Relaxed structures from a DFT study of the reaction SiH2* → SiH* + H* (decomposition of an adsorbed fragment; the group's H moves to a surface Si atom that is two bonds from its site) bridging the two atoms of one dimer (Si and Si) on otherwise clean Si(001)-2×1, strained by +3.0% in its plane

They can include metastable forms and reference structures, such as a clean host or a free molecule. Learned potentials proposed many of the starting structures, and made any amorphous part.

A slab (H34Si113), relaxed in r2SCAN+rVV10 with the first 64 atoms held:
147
Lattice="15.836 0 0 0 15.836 0 0 0 25" pbc="T T F"
H 1.98 0.826 6
H 5.939 0.826 6
H 9.898 0.826 6
H 13.857 0.826 6
H 1.98 3.134 6
H 5.939 3.134 6
H 9.898 3.134 6
H 13.857 3.134 6
H 1.98 4.785 6
H 5.939 4.785 6
H 9.898 4.785 6
H 13.857 4.785 6
H 1.98 7.093 6
H 5.939 7.093 6
H 9.898 7.093 6
H 13.857 7.093 6
H 1.98 8.743 6
H 5.939 8.743 6
H 9.898 8.743 6
H 13.857 8.743 6
H 1.98 11.052 6
H 5.939 11.052 6
H 9.898 11.052 6
H 13.857 11.052 6
H 1.98 12.703 6
H 5.939 12.703 6
H 9.898 12.703 6
H 13.857 12.703 6
H 1.98 15.011 6
H 5.939 15.011 6
H 9.898 15.011 6
H 13.857 15.011 6
Si 1.98 1.98 6.942
Si 5.939 1.98 6.942
Si 9.898 1.98 6.942
Si 13.857 1.98 6.942
Si 1.98 5.939 6.942
Si 5.939 5.939 6.942
Si 9.898 5.939 6.942
Si 13.857 5.939 6.942
Si 1.98 9.898 6.942
Si 5.939 9.898 6.942
Si 9.898 9.898 6.942
Si 13.857 9.898 6.942
Si 1.98 13.857 6.942
Si 5.939 13.857 6.942
Si 9.898 13.857 6.942
Si 13.857 13.857 6.942
Si 0 1.98 8.273
Si 3.959 1.98 8.273
Si 7.918 1.98 8.273
Si 11.877 1.98 8.273
Si 0 5.939 8.273
Si 3.959 5.939 8.273
Si 7.918 5.939 8.273
Si 11.877 5.939 8.273
Si 0 9.898 8.273
Si 3.959 9.898 8.273
Si 7.918 9.898 8.273
Si 11.877 9.898 8.273
Si 0 13.857 8.273
Si 3.959 13.857 8.273
Si 7.918 13.857 8.273
Si 11.877 13.857 8.273
Si 4.018 0 9.594
Si 7.904 0 9.601
Si 11.939 0 9.597
Si 15.823 0 9.603
Si 3.973 3.958 9.601
Si 7.863 3.959 9.602
Si 11.891 3.956 9.602
Si 15.779 3.957 9.593
Si 4.019 7.918 9.597
Si 7.901 7.918 9.603
Si 11.925 7.918 9.604
Si 15.822 7.918 9.603
Si 3.973 11.878 9.601
Si 7.863 11.877 9.602
Si 11.891 11.88 9.602
Si 15.779 11.879 9.593
Si 2.015 0 10.822
Si 9.932 0 10.818
Si 1.946 3.958 10.821
Si 9.871 3.957 10.832
Si 2.014 7.918 10.822
Si 9.918 7.919 10.839
Si 1.946 11.878 10.821
Si 9.871 11.879 10.832
Si 5.961 0 11.03
Si 13.885 0 11.037
Si 5.911 3.958 11.033
Si 13.834 3.95 11.025
Si 5.961 7.919 11.037
Si 13.878 7.919 11.033
Si 5.911 11.878 11.033
Si 13.834 11.886 11.025
Si 1.978 1.979 12.106
Si 9.9 1.973 12.108
Si 1.98 5.937 12.104
Si 9.874 5.934 12.114
Si 1.98 9.898 12.105
Si 9.874 9.903 12.114
Si 1.978 13.857 12.105
Si 9.901 13.863 12.107
Si 5.93 1.975 12.416
Si 13.856 1.978 12.425
Si 5.937 5.934 12.421
Si 13.873 5.926 12.406
Si 5.937 9.902 12.421
Si 13.872 9.91 12.406
Si 5.931 13.861 12.416
Si 13.857 13.858 12.425
Si 3.827 1.879 13.626
Si 11.749 1.859 13.633
Si 0.129 2.079 13.627
Si 8.037 2.059 13.617
Si 0.133 5.833 13.624
Si 8.047 5.864 13.614
Si 11.76 5.946 13.589
Si 3.83 6.037 13.622
Si 3.83 9.8 13.623
Si 11.76 9.892 13.59
Si 0.133 10.003 13.625
Si 8.047 9.973 13.615
Si 0.13 13.757 13.626
Si 8.037 13.776 13.617
Si 3.827 13.958 13.625
Si 11.749 13.977 13.633
Si 1.009 0 14.336
Si 8.938 0 14.335
Si 10.84 3.912 14.327
Si 2.95 3.959 14.334
Si 1.004 7.918 14.33
Si 2.949 11.878 14.334
Si 10.838 11.924 14.328
Si 8.624 7.918 14.662
Si 11.046 7.919 14.686
Si 8.622 3.956 14.933
Si 8.62 11.881 14.937
Si 3.234 0 14.989
Si 11.164 0 15.02
Si 0.726 3.956 14.989
Si 3.228 7.919 14.977
Si 0.725 11.88 14.99
Si 9.824 7.917 16.662
H 9.835 6.683 17.485
H 9.833 9.149 17.49

A slab (H34Si113), relaxed in r2SCAN+rVV10 with the first 64 atoms held:
147
Lattice="15.836 0 0 0 15.836 0 0 0 25" pbc="T T F"
H 1.98 0.826 6
H 5.939 0.826 6
H 9.898 0.826 6
H 13.857 0.826 6
H 1.98 3.134 6
H 5.939 3.134 6
H 9.898 3.134 6
H 13.857 3.134 6
H 1.98 4.785 6
H 5.939 4.785 6
H 9.898 4.785 6
H 13.857 4.785 6
H 1.98 7.093 6
H 5.939 7.093 6
H 9.898 7.093 6
H 13.857 7.093 6
H 1.98 8.743 6
H 5.939 8.743 6
H 9.898 8.743 6
H 13.857 8.743 6
H 1.98 11.052 6
H 5.939 11.052 6
H 9.898 11.052 6
H 13.857 11.052 6
H 1.98 12.703 6
H 5.939 12.703 6
H 9.898 12.703 6
H 13.857 12.703 6
H 1.98 15.011 6
H 5.939 15.011 6
H 9.898 15.011 6
H 13.857 15.011 6
Si 1.98 1.98 6.942
Si 5.939 1.98 6.942
Si 9.898 1.98 6.942
Si 13.857 1.98 6.942
Si 1.98 5.939 6.942
Si 5.939 5.939 6.942
Si 9.898 5.939 6.942
Si 13.857 5.939 6.942
Si 1.98 9.898 6.942
Si 5.939 9.898 6.942
Si 9.898 9.898 6.942
Si 13.857 9.898 6.942
Si 1.98 13.857 6.942
Si 5.939 13.857 6.942
Si 9.898 13.857 6.942
Si 13.857 13.857 6.942
Si 0 1.98 8.273
Si 3.959 1.98 8.273
Si 7.918 1.98 8.273
Si 11.877 1.98 8.273
Si 0 5.939 8.273
Si 3.959 5.939 8.273
Si 7.918 5.939 8.273
Si 11.877 5.939 8.273
Si 0 9.898 8.273
Si 3.959 9.898 8.273
Si 7.918 9.898 8.273
Si 11.877 9.898 8.273
Si 0 13.857 8.273
Si 3.959 13.857 8.273
Si 7.918 13.857 8.273
Si 11.877 13.857 8.273
Si 11.897 -0.001 9.606
Si 15.804 0.002 9.607
Si 3.987 3.954 9.603
Si 7.895 3.963 9.606
Si 11.912 3.967 9.603
Si 15.803 3.959 9.592
Si 3.977 7.921 9.597
Si 7.881 7.923 9.597
Si 11.903 7.917 9.606
Si 15.794 7.914 9.596
Si 4.003 11.881 9.596
Si 7.895 11.877 9.606
Si 11.92 11.873 9.594
Si 15.821 11.876 9.597
Si 3.994 15.834 9.595
Si 7.877 15.83 9.598
Si 1.989 0 10.834
Si 1.969 3.954 10.836
Si 1.963 7.918 10.835
Si 9.887 7.942 10.842
Si 1.999 11.877 10.834
Si 9.919 11.879 10.835
Si 9.88 15.823 10.84
Si 9.908 3.985 10.852
Si 13.848 -0.001 11.031
Si 5.94 3.945 11.02
Si 13.864 3.959 11.018
Si 5.926 7.931 11.007
Si 13.852 7.903 11.027
Si 5.944 11.894 11.028
Si 13.873 11.871 11.005
Si 5.932 15.822 11.024
Si 1.98 1.976 12.126
Si 9.89 1.983 12.112
Si 1.939 5.936 12.108
Si 9.91 5.981 12.148
Si 1.982 9.898 12.12
Si 9.891 9.91 12.131
Si 9.873 13.847 12.132
Si 2.02 13.856 12.112
Si 5.942 1.962 12.404
Si 13.854 1.986 12.406
Si 5.937 5.942 12.363
Si 13.882 5.921 12.417
Si 5.936 9.907 12.389
Si 13.868 9.896 12.381
Si 13.836 13.84 12.389
Si 5.932 13.862 12.435
Si 3.855 1.867 13.625
Si 8.037 1.866 13.611
Si 11.752 2.04 13.604
Si 0.106 2.08 13.628
Si 0.141 5.937 13.639
Si 3.855 5.937 13.57
Si 11.789 5.892 13.621
Si 7.993 6.002 13.626
Si 0.11 9.795 13.616
Si 8.021 9.94 13.595
Si 11.79 9.91 13.602
Si 3.854 9.998 13.619
Si 11.757 13.74 13.635
Si 0.101 13.855 13.575
Si 3.823 13.857 13.639
Si 8.04 13.879 13.622
Si 1.057 0.041 14.298
Si 2.913 3.909 14.29
Si 8.892 3.951 14.331
Si 2.9 7.96 14.29
Si 1.056 11.834 14.296
Si 10.86 15.799 14.316
Si 11.244 7.926 14.695
Si 11.119 3.965 14.839
Si 8.63 7.98 14.76
Si 11.079 11.809 14.84
Si 8.659 11.889 14.783
Si 0.701 3.988 14.907
Si 0.686 7.891 14.908
Si 3.269 11.904 14.901
Si 3.268 15.802 14.919
Si 8.64 15.802 14.91
H 8.141 11.872 16.181
Si 9.972 8.034 16.645
H 9.934 6.532 16.864

A slab (H34Si113), relaxed in r2SCAN+rVV10 with the first 64 atoms held:
147
Lattice="15.836 0 0 0 15.836 0 0 0 25" pbc="T T F"
H 1.98 0.826 6
H 5.939 0.826 6
H 9.898 0.826 6
H 13.857 0.826 6
H 1.98 3.134 6
H 5.939 3.134 6
H 9.898 3.134 6
H 13.857 3.134 6
H 1.98 4.785 6
H 5.939 4.785 6
H 9.898 4.785 6
H 13.857 4.785 6
H 1.98 7.093 6
H 5.939 7.093 6
H 9.898 7.093 6
H 13.857 7.093 6
H 1.98 8.743 6
H 5.939 8.743 6
H 9.898 8.743 6
H 13.857 8.743 6
H 1.98 11.052 6
H 5.939 11.052 6
H 9.898 11.052 6
H 13.857 11.052 6
H 1.98 12.703 6
H 5.939 12.703 6
H 9.898 12.703 6
H 13.857 12.703 6
H 1.98 15.011 6
H 5.939 15.011 6
H 9.898 15.011 6
H 13.857 15.011 6
Si 1.98 1.98 6.942
Si 5.939 1.98 6.942
Si 9.898 1.98 6.942
Si 13.857 1.98 6.942
Si 1.98 5.939 6.942
Si 5.939 5.939 6.942
Si 9.898 5.939 6.942
Si 13.857 5.939 6.942
Si 1.98 9.898 6.942
Si 5.939 9.898 6.942
Si 9.898 9.898 6.942
Si 13.857 9.898 6.942
Si 1.98 13.857 6.942
Si 5.939 13.857 6.942
Si 9.898 13.857 6.942
Si 13.857 13.857 6.942
Si 0 1.98 8.273
Si 3.959 1.98 8.273
Si 7.918 1.98 8.273
Si 11.877 1.98 8.273
Si 0 5.939 8.273
Si 3.959 5.939 8.273
Si 7.918 5.939 8.273
Si 11.877 5.939 8.273
Si 0 9.898 8.273
Si 3.959 9.898 8.273
Si 7.918 9.898 8.273
Si 11.877 9.898 8.273
Si 0 13.857 8.273
Si 3.959 13.857 8.273
Si 7.918 13.857 8.273
Si 11.877 13.857 8.273
Si 11.898 0 9.605
Si 15.808 0.003 9.606
Si 3.987 3.953 9.603
Si 7.898 3.961 9.607
Si 11.913 3.966 9.603
Si 15.802 3.96 9.594
Si 3.977 7.921 9.598
Si 7.883 7.922 9.597
Si 11.902 7.916 9.606
Si 15.792 7.914 9.599
Si 4.003 11.881 9.598
Si 7.89 11.879 9.601
Si 11.919 11.874 9.591
Si 15.82 11.874 9.598
Si 3.994 15.833 9.595
Si 7.877 15.831 9.598
Si 1.991 0.001 10.836
Si 1.969 3.955 10.835
Si 1.962 7.918 10.835
Si 9.886 7.934 10.842
Si 1.998 11.875 10.836
Si 9.912 11.877 10.821
Si 9.88 15.825 10.839
Si 9.912 3.982 10.853
Si 13.851 0.007 11.025
Si 5.941 3.943 11.019
Si 13.863 3.964 11.022
Si 5.928 7.929 11.007
Si 13.849 7.903 11.032
Si 5.946 11.891 11.03
Si 13.87 11.867 11.007
Si 5.934 15.822 11.026
Si 1.98 1.978 12.126
Si 9.891 1.982 12.112
Si 1.939 5.937 12.108
Si 1.981 9.897 12.123
Si 9.895 9.913 12.111
Si 9.87 13.842 12.117
Si 2.022 13.856 12.111
Si 9.912 5.972 12.152
Si 5.944 1.962 12.407
Si 13.854 1.989 12.408
Si 5.938 5.939 12.361
Si 13.875 5.923 12.429
Si 5.942 9.903 12.394
Si 13.86 9.895 12.393
Si 13.849 13.847 12.375
Si 5.936 13.861 12.437
Si 3.856 1.871 13.624
Si 8.039 1.868 13.62
Si 0.107 2.082 13.628
Si 11.753 2.06 13.611
Si 0.141 5.935 13.64
Si 3.855 5.939 13.569
Si 11.776 5.892 13.631
Si 7.997 5.986 13.614
Si 0.108 9.794 13.623
Si 8.041 9.924 13.588
Si 11.763 9.898 13.589
Si 3.856 9.998 13.62
Si 11.766 13.791 13.602
Si 0.105 13.853 13.575
Si 3.826 13.856 13.638
Si 8.049 13.887 13.625
Si 1.054 0.041 14.297
Si 2.915 3.913 14.297
Si 8.901 3.943 14.334
Si 2.902 7.96 14.294
Si 1.06 11.832 14.295
Si 10.849 15.832 14.322
Si 11.186 7.914 14.723
Si 8.654 7.958 14.749
Si 11.056 11.844 14.738
Si 8.649 11.888 14.783
Si 0.704 3.988 14.907
Si 11.123 3.969 14.87
Si 0.69 7.887 14.909
Si 3.272 11.904 14.906
Si 3.266 15.804 14.909
Si 8.634 15.804 14.929
H 8.169 11.861 16.194
Si 9.932 7.94 16.688
H 9.912 6.439 16.885

A slab (H34Si113), relaxed in r2SCAN+rVV10 with the first 64 atoms held:
147
Lattice="15.836 0 0 0 15.836 0 0 0 25" pbc="T T F"
H 1.98 0.826 6
H 5.939 0.826 6
H 9.898 0.826 6
H 13.857 0.826 6
H 1.98 3.134 6
H 5.939 3.134 6
H 9.898 3.134 6
H 13.857 3.134 6
H 1.98 4.785 6
H 5.939 4.785 6
H 9.898 4.785 6
H 13.857 4.785 6
H 1.98 7.093 6
H 5.939 7.093 6
H 9.898 7.093 6
H 13.857 7.093 6
H 1.98 8.743 6
H 5.939 8.743 6
H 9.898 8.743 6
H 13.857 8.743 6
H 1.98 11.052 6
H 5.939 11.052 6
H 9.898 11.052 6
H 13.857 11.052 6
H 1.98 12.703 6
H 5.939 12.703 6
H 9.898 12.703 6
H 13.857 12.703 6
H 1.98 15.011 6
H 5.939 15.011 6
H 9.898 15.011 6
H 13.857 15.011 6
Si 1.98 1.98 6.942
Si 5.939 1.98 6.942
Si 9.898 1.98 6.942
Si 13.857 1.98 6.942
Si 1.98 5.939 6.942
Si 5.939 5.939 6.942
Si 9.898 5.939 6.942
Si 13.857 5.939 6.942
Si 1.98 9.898 6.942
Si 5.939 9.898 6.942
Si 9.898 9.898 6.942
Si 13.857 9.898 6.942
Si 1.98 13.857 6.942
Si 5.939 13.857 6.942
Si 9.898 13.857 6.942
Si 13.857 13.857 6.942
Si 0 1.98 8.273
Si 3.959 1.98 8.273
Si 7.918 1.98 8.273
Si 11.877 1.98 8.273
Si 0 5.939 8.273
Si 3.959 5.939 8.273
Si 7.918 5.939 8.273
Si 11.877 5.939 8.273
Si 0 9.898 8.273
Si 3.959 9.898 8.273
Si 7.918 9.898 8.273
Si 11.877 9.898 8.273
Si 0 13.857 8.273
Si 3.959 13.857 8.273
Si 7.918 13.857 8.273
Si 11.877 13.857 8.273
Si 4.005 -0.001 9.586
Si 15.819 0 9.598
Si 3.978 3.96 9.601
Si 7.885 3.964 9.609
Si 11.893 3.962 9.6
Si 15.784 3.958 9.593
Si 4.008 7.918 9.588
Si 7.901 7.921 9.603
Si 11.911 7.917 9.614
Si 15.822 7.918 9.597
Si 3.974 11.876 9.599
Si 7.87 11.875 9.598
Si 11.901 11.878 9.596
Si 15.788 11.878 9.588
Si 7.907 15.83 9.606
Si 11.916 15.833 9.616
Si 2.006 0.001 10.822
Si 1.952 3.961 10.823
Si 2.009 7.919 10.821
Si 1.952 11.877 10.823
Si 9.883 11.858 10.821
Si 9.892 3.987 10.857
Si 9.902 7.927 10.868
Si 9.912 15.814 10.879
Si 13.884 0.001 11.03
Si 5.923 3.966 11.027
Si 13.84 3.955 11.02
Si 5.948 7.924 11.01
Si 13.883 7.916 11.018
Si 5.915 11.87 11.024
Si 13.847 11.881 11.011
Si 5.949 15.831 11.004
Si 1.979 1.98 12.103
Si 9.918 2.001 12.118
Si 1.983 5.941 12.103
Si 1.984 9.897 12.105
Si 9.882 9.913 12.122
Si 9.902 13.802 12.133
Si 1.98 13.858 12.101
Si 9.904 5.953 12.181
Si 5.906 1.967 12.382
Si 13.873 1.981 12.41
Si 13.887 5.936 12.394
Si 5.911 5.955 12.4
Si 5.925 9.889 12.403
Si 13.889 9.904 12.38
Si 13.884 13.85 12.4
Si 5.91 13.861 12.388
Si 3.825 1.878 13.618
Si 11.772 1.898 13.61
Si 8.007 1.974 13.563
Si 0.133 2.078 13.62
Si 0.137 5.843 13.618
Si 3.825 6.047 13.624
Si 7.986 6.034 13.635
Si 11.813 6.005 13.619
Si 3.832 9.791 13.623
Si 8.026 9.885 13.598
Si 11.798 9.853 13.571
Si 0.134 9.994 13.615
Si 0.137 13.756 13.62
Si 7.998 13.796 13.596
Si 11.792 13.921 13.612
Si 3.824 13.953 13.616
Si 9.005 15.798 14.238
Si 1.009 0 14.322
Si 2.957 3.963 14.318
Si 1.012 7.919 14.325
Si 2.956 11.868 14.32
Si 8.834 4.002 14.38
Si 11.023 11.879 14.399
Si 11.085 3.96 14.469
Si 11.151 7.946 14.79
Si 8.662 7.967 14.794
Si 8.668 11.847 14.761
Si 11.201 15.823 14.94
Si 0.733 3.96 14.976
Si 3.237 7.92 15
Si 0.733 11.873 14.976
Si 3.234 15.834 14.978
H 8.313 11.88 16.206
Si 9.913 8.066 16.785
H 9.919 6.548 16.9

A slab (H34Si113), relaxed in r2SCAN+rVV10 with the first 64 atoms held:
147
Lattice="15.836 0 0 0 15.836 0 0 0 25" pbc="T T F"
H 1.98 0.826 6
H 5.939 0.826 6
H 9.898 0.826 6
H 13.857 0.826 6
H 1.98 3.134 6
H 5.939 3.134 6
H 9.898 3.134 6
H 13.857 3.134 6
H 1.98 4.785 6
H 5.939 4.785 6
H 9.898 4.785 6
H 13.857 4.785 6
H 1.98 7.093 6
H 5.939 7.093 6
H 9.898 7.093 6
H 13.857 7.093 6
H 1.98 8.743 6
H 5.939 8.743 6
H 9.898 8.743 6
H 13.857 8.743 6
H 1.98 11.052 6
H 5.939 11.052 6
H 9.898 11.052 6
H 13.857 11.052 6
H 1.98 12.703 6
H 5.939 12.703 6
H 9.898 12.703 6
H 13.857 12.703 6
H 1.98 15.011 6
H 5.939 15.011 6
H 9.898 15.011 6
H 13.857 15.011 6
Si 1.98 1.98 6.942
Si 5.939 1.98 6.942
Si 9.898 1.98 6.942
Si 13.857 1.98 6.942
Si 1.98 5.939 6.942
Si 5.939 5.939 6.942
Si 9.898 5.939 6.942
Si 13.857 5.939 6.942
Si 1.98 9.898 6.942
Si 5.939 9.898 6.942
Si 9.898 9.898 6.942
Si 13.857 9.898 6.942
Si 1.98 13.857 6.942
Si 5.939 13.857 6.942
Si 9.898 13.857 6.942
Si 13.857 13.857 6.942
Si 0 1.98 8.273
Si 3.959 1.98 8.273
Si 7.918 1.98 8.273
Si 11.877 1.98 8.273
Si 0 5.939 8.273
Si 3.959 5.939 8.273
Si 7.918 5.939 8.273
Si 11.877 5.939 8.273
Si 0 9.898 8.273
Si 3.959 9.898 8.273
Si 7.918 9.898 8.273
Si 11.877 9.898 8.273
Si 0 13.857 8.273
Si 3.959 13.857 8.273
Si 7.918 13.857 8.273
Si 11.877 13.857 8.273
Si 4.011 -0.001 9.59
Si 15.815 -0.001 9.603
Si 3.978 3.958 9.601
Si 7.881 3.965 9.611
Si 11.891 3.963 9.606
Si 15.783 3.956 9.59
Si 4.01 7.918 9.589
Si 7.897 7.919 9.598
Si 11.916 7.919 9.608
Si 15.818 7.918 9.6
Si 3.976 11.877 9.601
Si 7.872 11.875 9.6
Si 11.902 11.877 9.595
Si 15.784 11.878 9.589
Si 7.905 15.833 9.603
Si 11.919 15.833 9.611
Si 2.008 -0.001 10.818
Si 1.95 3.957 10.819
Si 2.009 7.918 10.819
Si 9.903 7.93 10.845
Si 1.95 11.877 10.82
Si 9.887 11.868 10.822
Si 9.885 3.986 10.864
Si 9.913 15.826 10.858
Si 13.842 3.95 11.018
Si 5.92 3.958 11.03
Si 5.951 7.919 11.015
Si 13.877 7.919 11.028
Si 5.918 11.874 11.028
Si 13.845 11.881 11.017
Si 5.955 15.832 11.015
Si 13.876 15.831 11.04
Si 1.979 1.977 12.104
Si 9.916 1.99 12.126
Si 1.981 5.938 12.1
Si 1.981 9.897 12.104
Si 9.898 9.906 12.109
Si 9.917 13.829 12.121
Si 1.98 13.857 12.103
Si 9.9 5.974 12.16
Si 5.92 1.968 12.403
Si 13.863 1.981 12.417
Si 5.918 5.944 12.402
Si 13.883 5.926 12.393
Si 5.935 9.89 12.405
Si 13.871 9.908 12.396
Si 13.861 13.845 12.419
Si 5.927 13.861 12.403
Si 3.826 1.874 13.622
Si 11.761 1.911 13.621
Si 8.024 2.004 13.597
Si 0.131 2.076 13.62
Si 0.136 5.834 13.617
Si 3.825 6.038 13.617
Si 8.004 5.966 13.62
Si 11.803 5.961 13.605
Si 3.834 9.796 13.617
Si 8.045 9.911 13.589
Si 11.769 9.91 13.582
Si 0.13 9.999 13.618
Si 0.13 13.754 13.621
Si 8.03 13.79 13.598
Si 11.757 13.874 13.623
Si 3.829 13.956 13.62
Si 2.953 3.956 14.327
Si 1.005 7.918 14.326
Si 2.955 11.874 14.326
Si 1.008 15.832 14.331
Si 8.973 15.814 14.313
Si 8.761 3.982 14.64
Si 11.057 3.953 14.561
Si 8.637 7.944 14.743
Si 11.181 7.941 14.74
Si 11.104 11.873 14.705
Si 8.707 11.85 14.794
Si 11.186 15.814 14.887
Si 0.73 3.956 14.977
Si 3.229 7.918 14.973
Si 0.732 11.875 14.978
Si 3.234 15.832 14.984
H 8.202 11.865 16.196
Si 9.912 7.927 16.688
H 9.912 6.419 16.85
